Relaxed surfaces of TiTaN2 (P4/mmm)

Miller indices refer to the conventional cell with roughly a = 3.1 Å, c = 4.3 Å. A slab's termination, or an adsorbate's site, needn't be the most stable one. Unless it was free, the lattice is the bulk crystal's, which may come from another functional.

A (110) slab (8 N, 4 Ta and 4 Ti atoms), relaxed in RPBE with the first 8 atoms held:
16
Lattice="4.3484 0 0 0 4.3718 0 0 0 21.4577" pbc="T T F"
N 0 0 9.636
Ta 2.174 0 9.636
Ti 0 2.186 9.636
N 2.174 2.186 9.636
Ti 0 0 11.822
N 2.174 0 11.822
N 0 2.186 11.822
Ta 2.174 2.186 11.822
N 2.174 0 7.328
N 0 2.186 7.355
Ti 0 0 7.597
Ta 2.174 2.186 7.576
Ta 2.174 0 13.882
Ti 0 2.186 13.861
N 0 0 14.103
N 2.174 2.186 14.13

A (110) slab (8 N, 4 Ta and 4 Ti atoms), relaxed in RPBE with the first 8 atoms held:
16
Lattice="4.3484 0 0 0 4.3718 0 0 0 21.4577" pbc="T T F"
N 2.174 0 6.078
N 0 2.186 6.105
Ti 0 0 6.347
Ta 2.174 2.186 6.326
N 0 0 8.386
Ta 2.174 0 8.386
Ti 0 2.186 8.386
N 2.174 2.186 8.386
Ti 0 0 10.612
N 2.174 0 10.574
N 0 2.186 10.566
Ta 2.174 2.186 10.675
Ti 0 2.186 12.635
Ta 2.174 0 12.657
N 0 0 12.891
N 2.174 2.186 12.929

A (110) slab with CO added as an adsorbate (1 C, 16 N, 1 O, 8 Ta and 8 Ti atoms), relaxed in RPBE with the first 16 atoms held:
34
Lattice="4.3484 4.3718 0 -4.3484 4.3718 0 0 0 21.4577" pbc="T T F"
N 0 2.186 6.105
N -2.174 4.372 6.078
N 2.174 4.372 6.078
N 0 6.558 6.105
Ti 0 0 6.347
Ta -2.174 2.186 6.326
Ta 2.174 2.186 6.326
Ti 0 4.372 6.347
N 0 0 8.386
N -2.174 2.186 8.386
Ti 0 2.186 8.386
N 2.174 2.186 8.386
Ta -2.174 4.372 8.386
N 0 4.372 8.386
Ta 2.174 4.372 8.386
Ti 0 6.558 8.386
N -2.175 4.371 10.545
N 0.001 2.186 10.57
Ti -4.3 4.371 10.58
Ti -0.048 4.372 10.582
N 2.174 4.371 10.578
Ta -2.173 6.509 10.646
N 0.001 6.557 10.57
Ta -2.174 2.234 10.653
Ti -0.003 2.182 12.618
Ta 2.175 4.373 12.623
Ti 0.005 6.557 12.618
Ta -2.173 4.369 12.814
N 0.04 4.371 12.806
N 4.311 4.371 12.803
N 2.175 2.218 12.86
N 2.175 6.521 12.873
C -2.171 4.367 14.936
O -2.17 4.364 16.101

A (110) slab with CO added as an adsorbate (1 C, 16 N, 1 O, 8 Ta and 8 Ti atoms), relaxed in RPBE with the first 16 atoms held:
34
Lattice="4.3484 4.3718 0 -4.3484 4.3718 0 0 0 21.4577" pbc="T T F"
N 0 2.186 6.105
N -2.174 4.372 6.078
N 2.174 4.372 6.078
N 0 6.558 6.105
Ti 0 0 6.347
Ta -2.174 2.186 6.326
Ta 2.174 2.186 6.326
Ti 0 4.372 6.347
N 0 0 8.386
N -2.174 2.186 8.386
Ti 0 2.186 8.386
N 2.174 2.186 8.386
Ta -2.174 4.372 8.386
N 0 4.372 8.386
Ta 2.174 4.372 8.386
Ti 0 6.558 8.386
Ti 0.002 0.051 10.595
Ta -2.131 2.187 10.649
N 0.003 2.189 10.553
Ti 0.002 4.328 10.592
N -2.172 4.373 10.57
N 2.175 4.372 10.57
N 0.002 6.56 10.575
Ta 2.136 2.188 10.658
Ta -2.171 4.382 12.637
Ta 2.179 4.371 12.637
Ti -0.001 6.563 12.606
Ti 0.008 2.19 12.78
N 0.003 4.407 12.818
N 0.003 8.715 12.822
N -2.134 6.562 12.888
N 2.14 6.562 12.87
C 0.008 2.186 14.928
O 0.012 2.181 16.086

A (110) slab (16 N, 8 Ta and 8 Ti atoms), relaxed in RPBE with the first 16 atoms held:
32
Lattice="4.3484 4.3718 0 -4.3484 4.3718 0 0 0 21.4577" pbc="T T F"
N 0 2.186 6.105
N -2.174 4.372 6.078
N 2.174 4.372 6.078
N 0 6.558 6.105
Ti 0 0 6.347
Ta -2.174 2.186 6.326
Ta 2.174 2.186 6.326
Ti 0 4.372 6.347
N 0 0 8.386
N -2.174 2.186 8.386
Ti 0 2.186 8.386
N 2.174 2.186 8.386
Ta -2.174 4.372 8.386
N 0 4.372 8.386
Ta 2.174 4.372 8.386
Ti 0 6.558 8.386
N -0.001 2.187 10.558
Ta 2.173 2.187 10.648
N -2.175 4.371 10.567
Ti 0 4.373 10.577
N 2.173 4.371 10.566
Ti 4.346 4.373 10.575
N -0.001 6.558 10.558
Ta 2.173 6.557 10.669
Ti -0.015 2.186 12.615
Ta -2.176 4.362 12.637
Ta 2.172 4.382 12.637
Ti 0.012 6.558 12.615
N -2.176 2.187 12.947
N 2.173 2.186 12.904
N -0.002 4.372 12.857
N 4.347 4.372 12.856
